Relaxed structures from a DFT study of an adlayer of chd on Ru(10-11)

They can include metastable forms and reference structures, such as a clean host or a free molecule. Learned potentials proposed many of the starting structures, and made any amorphous part.

A slab (C18H24Ru56), relaxed in rev-vdW-DF2 with the first 28 atoms held:
98
Lattice="9.7555 0 0 -4.8777 9.4871 0 0 0 25" pbc="T T F"
Ru 3.493 0 6
Ru 8.371 1.355 6
Ru 3.493 2.711 6
Ru -1.385 4.066 6
Ru 3.493 5.421 6
Ru -1.385 6.777 6
Ru 3.493 8.132 6
Ru 0.866 0 6.343
Ru 5.743 1.355 6.343
Ru 0.866 2.711 6.343
Ru 5.744 4.066 6.343
Ru 0.866 5.421 6.343
Ru 5.744 6.777 6.343
Ru 0.866 8.132 6.343
Ru 7.241 0 8.058
Ru 2.363 1.355 8.058
Ru 7.241 2.711 8.058
Ru 2.363 4.066 8.058
Ru -2.515 5.421 8.058
Ru 2.363 6.777 8.058
Ru -2.515 8.132 8.058
Ru 4.614 0 8.401
Ru -0.264 1.355 8.401
Ru 4.614 2.711 8.401
Ru -0.264 4.066 8.401
Ru 4.614 5.421 8.401
Ru -0.264 6.777 8.401
Ru 4.614 8.132 8.401
Ru 1.23 0.009 10.135
Ru 1.198 2.71 10.13
Ru 1.204 5.433 10.125
Ru 6.074 6.799 10.123
Ru 6.1 1.351 10.159
Ru 6.113 4.068 10.159
Ru 1.205 8.135 10.158
Ru 8.354 0.02 10.48
Ru 3.485 1.35 10.485
Ru -1.381 2.704 10.495
Ru 3.472 4.077 10.466
Ru -1.413 5.452 10.509
Ru 3.467 6.775 10.491
Ru -1.387 8.142 10.532
Ru 5.015 2.703 12.123
Ru 0.079 4.042 12.145
Ru 4.974 5.424 12.123
Ru 5.02 8.168 12.131
Ru 0.126 1.4 12.199
Ru 0.107 6.766 12.178
Ru 0.105 9.472 12.222
Ru 2.353 0.04 12.408
Ru 2.34 5.428 12.378
Ru 7.248 1.321 12.465
Ru 2.46 2.762 12.48
Ru 7.203 4.076 12.492
Ru -2.502 6.812 12.519
Ru 2.414 8.072 12.475
C 0.33 3.51 14.217
C 5.094 5.288 14.22
C -0.049 2.074 14.299
C 5.625 6.629 14.306
H 0.232 6.886 14.303
C 5.161 0.345 14.373
C 6.58 0.763 14.428
C 1.754 3.768 14.374
C 6.094 4.194 14.384
H 4.92 7.473 14.386
H 2.504 0.55 14.51
H 8.629 2.012 14.486
H 5.572 3.231 14.527
C 2.642 9.145 14.512
H 4.511 1.204 14.554
C 2.689 2.721 14.648
H 2.052 4.817 14.579
H 4.085 5.133 14.628
C 2.205 7.782 14.609
H -0.335 4.243 14.691
C -2.768 6.836 14.682
H 3.68 9.368 14.742
H -2.548 7.88 14.925
H 6.819 1.656 15.027
H 3.681 3.043 14.978
H 2.974 7.079 14.95
C 0.806 7.471 15.084
C 2.216 1.393 15.2
H -1.036 5.745 15.338
C 0.715 1.341 15.402
C 0.024 8.732 15.398
H 0.405 0.29 15.51
H -1.041 8.512 15.507
C 6.991 4.445 15.607
C -2.097 5.829 15.598
H 7.743 3.651 15.733
H 0.846 6.796 15.959
H 2.751 1.157 16.139
H 0.464 1.84 16.361
H 0.367 9.116 16.383
H 6.327 4.374 16.492
H -2.111 6.24 16.627

A slab (C24H32Ru56), relaxed in rev-vdW-DF2 with the first 28 atoms held:
112
Lattice="9.7555 0 0 -4.8777 9.4871 0 0 0 25" pbc="T T F"
Ru 3.493 0 6
Ru 8.371 1.355 6
Ru 3.493 2.711 6
Ru -1.385 4.066 6
Ru 3.493 5.421 6
Ru -1.385 6.777 6
Ru 3.493 8.132 6
Ru 0.866 0 6.343
Ru 5.743 1.355 6.343
Ru 0.866 2.711 6.343
Ru 5.744 4.066 6.343
Ru 0.866 5.421 6.343
Ru 5.744 6.777 6.343
Ru 0.866 8.132 6.343
Ru 7.241 0 8.058
Ru 2.363 1.355 8.058
Ru 7.241 2.711 8.058
Ru 2.363 4.066 8.058
Ru -2.515 5.421 8.058
Ru 2.363 6.777 8.058
Ru -2.515 8.132 8.058
Ru 4.614 0 8.401
Ru -0.264 1.355 8.401
Ru 4.614 2.711 8.401
Ru -0.264 4.066 8.401
Ru 4.614 5.421 8.401
Ru -0.264 6.777 8.401
Ru 4.614 8.132 8.401
Ru 1.248 0.011 10.131
Ru 6.103 1.36 10.146
Ru 1.218 2.725 10.14
Ru 6.111 6.76 10.149
Ru 1.226 8.136 10.14
Ru 6.077 4.06 10.164
Ru 1.202 5.436 10.169
Ru 8.337 0.019 10.438
Ru 3.49 1.343 10.495
Ru -1.405 2.741 10.494
Ru 3.462 4.075 10.481
Ru -1.418 5.415 10.519
Ru 3.464 6.776 10.477
Ru -1.402 8.126 10.464
Ru 5.046 8.137 12.05
Ru 0.157 1.367 12.073
Ru 4.993 2.69 12.136
Ru 0.093 6.801 12.131
Ru 5.034 0.012 12.196
Ru 0.12 4.086 12.234
Ru 4.957 5.412 12.157
Ru 2.373 0.064 12.514
Ru 7.295 1.38 12.535
Ru 2.388 2.744 12.47
Ru 7.226 4.042 12.496
Ru 2.36 5.469 12.501
Ru 2.454 8.105 12.508
Ru -2.591 6.68 12.567
H 5.067 8.267 13.821
C 8.839 0.724 13.9
H 0.139 1.203 13.929
C 3.991 8.751 13.873
H 4.834 5.537 14.009
C -1.893 8.226 14.038
C -0.446 8.321 13.975
H 0.108 7.394 14.195
C 5.087 0.06 14.329
C 0.303 4.953 14.302
C 5.956 5.686 14.331
H -2.249 7.161 14.303
H 4.004 1.916 14.388
C 0.448 3.55 14.374
C 1.782 2.968 14.536
H 5.787 3.517 14.533
C 1.549 5.682 14.541
C 6.529 4.335 14.604
H -0.662 5.389 14.573
H 1.235 9.418 14.605
C 7.84 1.324 14.719
H -0.409 2.964 14.681
H 1.386 6.739 14.722
C 3.137 7.997 14.705
C -2.588 9.286 14.728
H 1.693 1.915 14.797
H 7.865 2.398 14.778
H 3.404 6.951 14.768
H 3.758 3.8 14.974
C 4.352 1.136 15.088
H -3.608 9.103 15.068
C 2.77 3.71 15.448
H 5.369 7.49 15.488
C 5.762 6.486 15.647
C 3.14 0.516 15.76
H 5.013 1.631 15.814
C 2.256 5.093 15.756
C 7.287 4.205 15.865
C 7.528 0.636 16.039
C 2.601 8.58 15.992
H 3.06 5.737 16.138
H 7.642 3.222 16.164
H 4.983 5.937 16.208
H -2.014 7.256 16.243
H 1.586 8.206 16.211
H 2.559 1.244 16.339
H 2.927 3.147 16.386
H 6.622 1.039 16.508
H -1.384 9.249 16.495
H 1.498 5.041 16.567
C -2.785 6.546 16.585
H 8.357 0.939 16.712
C -2.221 5.184 16.757
H 3.231 8.172 16.808
H -3.126 6.946 17.558
H -1.639 4.957 17.655

A slab (C24H32Ru56), relaxed in rev-vdW-DF2 with the first 28 atoms held:
112
Lattice="9.7555 0 0 -4.8777 9.4871 0 0 0 25" pbc="T T F"
Ru 3.493 0 6
Ru 8.371 1.355 6
Ru 3.493 2.711 6
Ru -1.385 4.066 6
Ru 3.493 5.421 6
Ru -1.385 6.777 6
Ru 3.493 8.132 6
Ru 0.866 0 6.343
Ru 5.743 1.355 6.343
Ru 0.866 2.711 6.343
Ru 5.744 4.066 6.343
Ru 0.866 5.421 6.343
Ru 5.744 6.777 6.343
Ru 0.866 8.132 6.343
Ru 7.241 0 8.058
Ru 2.363 1.355 8.058
Ru 7.241 2.711 8.058
Ru 2.363 4.066 8.058
Ru -2.515 5.421 8.058
Ru 2.363 6.777 8.058
Ru -2.515 8.132 8.058
Ru 4.614 0 8.401
Ru -0.264 1.355 8.401
Ru 4.614 2.711 8.401
Ru -0.264 4.066 8.401
Ru 4.614 5.421 8.401
Ru -0.264 6.777 8.401
Ru 4.614 8.132 8.401
Ru 1.234 0.021 10.127
Ru 6.09 6.756 10.096
Ru 1.225 8.143 10.138
Ru 6.107 1.36 10.174
Ru 1.21 2.717 10.152
Ru 6.089 4.064 10.2
Ru 1.208 5.423 10.164
Ru 8.33 0.027 10.446
Ru 3.494 1.337 10.515
Ru 8.335 2.737 10.531
Ru 3.456 4.062 10.484
Ru -1.402 5.416 10.474
Ru 3.455 6.773 10.467
Ru -1.4 8.129 10.462
Ru 5.042 8.13 12.025
Ru 0.153 1.354 12.093
Ru 0.122 6.788 12.108
Ru 5.036 0.004 12.242
Ru 5.003 2.683 12.151
Ru 0.1 4.087 12.236
Ru 4.975 5.432 12.166
Ru -2.528 6.75 12.357
Ru 2.371 0.036 12.519
Ru 2.381 2.73 12.483
Ru 2.354 5.444 12.502
Ru 2.446 8.085 12.507
Ru 7.316 1.351 12.591
Ru 7.165 4.11 12.629
H 5.087 8.176 13.778
C 8.851 0.632 13.942
H 4.548 5.147 13.93
C 4.004 8.661 13.858
H 0.149 1.103 13.956
C -1.934 8.124 14.016
C -0.48 8.225 13.963
H 0.073 7.282 14.136
C 5.708 5.153 14.239
H -2.304 7.054 14.187
H 5.364 3.005 14.287
C 0.27 4.854 14.315
C 0.42 3.453 14.372
C 0.172 9.425 14.396
C 1.517 5.59 14.545
H 3.943 1.765 14.564
H -0.45 2.869 14.636
C 1.749 2.874 14.559
C 6.08 3.798 14.581
H -0.702 5.281 14.58
H 1.355 6.649 14.718
H 3.466 6.811 14.685
C 3.185 7.856 14.675
C -2.642 9.146 14.741
H 1.201 9.289 14.668
C 7.888 1.196 14.822
H 1.675 1.812 14.789
H 7.969 2.256 15.021
H 5.706 7.168 15.12
H -3.667 8.944 15.058
C 4.289 0.951 15.216
H 3.71 3.623 15.166
C 5.82 6.128 15.415
C 2.679 3.6 15.536
C 3.056 0.318 15.828
C 2.212 5.016 15.778
C 6.617 3.567 15.928
H -1.779 6.282 15.863
H 4.932 1.393 15.99
C 2.661 8.373 15.987
C 7.569 0.42 16.097
H 3.039 5.645 16.134
H 4.944 5.9 16.055
H 1.651 7.983 16.203
H 6.564 2.56 16.321
C -2.724 5.955 16.335
H 2.47 1.047 16.404
H 2.718 3.048 16.495
H -1.515 9.015 16.548
H 6.641 0.762 16.573
H 1.456 5.027 16.592
C 7.093 4.525 16.747
H 8.375 0.713 16.8
H 3.302 7.94 16.78
H -2.851 6.613 17.212
H 7.466 4.26 17.739

A slab (C24H32Ru56), relaxed in rev-vdW-DF2 with the first 28 atoms held:
112
Lattice="9.7555 0 0 -4.8777 9.4871 0 0 0 25" pbc="T T F"
Ru 3.493 0 6
Ru 8.371 1.355 6
Ru 3.493 2.711 6
Ru -1.385 4.066 6
Ru 3.493 5.421 6
Ru -1.385 6.777 6
Ru 3.493 8.132 6
Ru 0.866 0 6.343
Ru 5.743 1.355 6.343
Ru 0.866 2.711 6.343
Ru 5.744 4.066 6.343
Ru 0.866 5.421 6.343
Ru 5.744 6.777 6.343
Ru 0.866 8.132 6.343
Ru 7.241 0 8.058
Ru 2.363 1.355 8.058
Ru 7.241 2.711 8.058
Ru 2.363 4.066 8.058
Ru -2.515 5.421 8.058
Ru 2.363 6.777 8.058
Ru -2.515 8.132 8.058
Ru 4.614 0 8.401
Ru -0.264 1.355 8.401
Ru 4.614 2.711 8.401
Ru -0.264 4.066 8.401
Ru 4.614 5.421 8.401
Ru -0.264 6.777 8.401
Ru 4.614 8.132 8.401
Ru 1.247 0.015 10.133
Ru 6.113 6.768 10.131
Ru 1.222 8.139 10.143
Ru 6.104 1.357 10.166
Ru 1.212 2.717 10.152
Ru 6.084 4.056 10.165
Ru 1.201 5.432 10.161
Ru 8.329 0.015 10.439
Ru 3.498 1.352 10.521
Ru 8.343 2.726 10.495
Ru 3.455 4.059 10.474
Ru -1.416 5.417 10.494
Ru 3.453 6.784 10.457
Ru -1.399 8.131 10.467
Ru 5.05 8.136 12.038
Ru 0.149 1.36 12.073
Ru 4.945 5.448 12.088
Ru 0.095 6.795 12.128
Ru 5.032 0.011 12.224
Ru 4.977 2.701 12.174
Ru 0.101 4.072 12.218
Ru 2.378 0.049 12.519
Ru 2.375 2.728 12.511
Ru 7.191 4.04 12.482
Ru 2.345 5.45 12.473
Ru -2.587 6.669 12.539
Ru 2.456 8.09 12.515
Ru 7.302 1.373 12.578
H 5.073 8.245 13.813
C 8.832 0.688 13.932
H 0.123 1.17 13.931
H 4.771 5.9 13.881
C 3.994 8.716 13.879
C -1.879 8.183 14.032
C -0.428 8.295 13.991
H 5.123 3.65 14.158
C 5.876 5.7 14.221
H 0.148 7.377 14.201
C 0.345 3.506 14.319
H -2.216 7.114 14.284
C 5.075 0.044 14.367
C 6.074 4.221 14.367
C 0.314 4.913 14.351
C 1.585 5.594 14.511
H 4.006 1.914 14.565
C 1.637 2.848 14.57
H -0.564 2.999 14.603
H -0.633 5.41 14.575
H 1.233 9.429 14.622
C 3.162 7.932 14.707
C -2.595 9.234 14.714
C 7.881 1.268 14.814
H 1.495 1.789 14.781
H 1.451 6.642 14.751
H 3.466 6.899 14.775
H 7.952 2.329 14.998
H 3.614 5.023 15.044
H -3.63 9.066 15.009
C 4.326 1.063 15.191
C 2.604 4.973 15.469
H 5.769 7.482 15.527
C 5.882 6.401 15.6
C 6.573 3.769 15.671
C 3.092 0.422 15.797
C 2.319 3.521 15.757
H 6.414 2.723 15.9
H 4.976 1.461 15.984
C 2.602 8.474 15.999
C 7.578 0.518 16.106
H 3.244 3.027 16.075
H -1.716 6.435 16.052
H 5 6.035 16.155
H 1.568 8.128 16.17
H 2.495 1.137 16.376
H 2.627 5.558 16.41
C -2.663 6.039 16.468
H -1.466 9.123 16.514
H 6.692 0.918 16.619
H 1.61 3.442 16.609
C 7.11 4.554 16.625
H 8.43 0.772 16.77
H 3.19 8.016 16.818
H -2.774 6.528 17.451
H 7.452 4.114 17.567
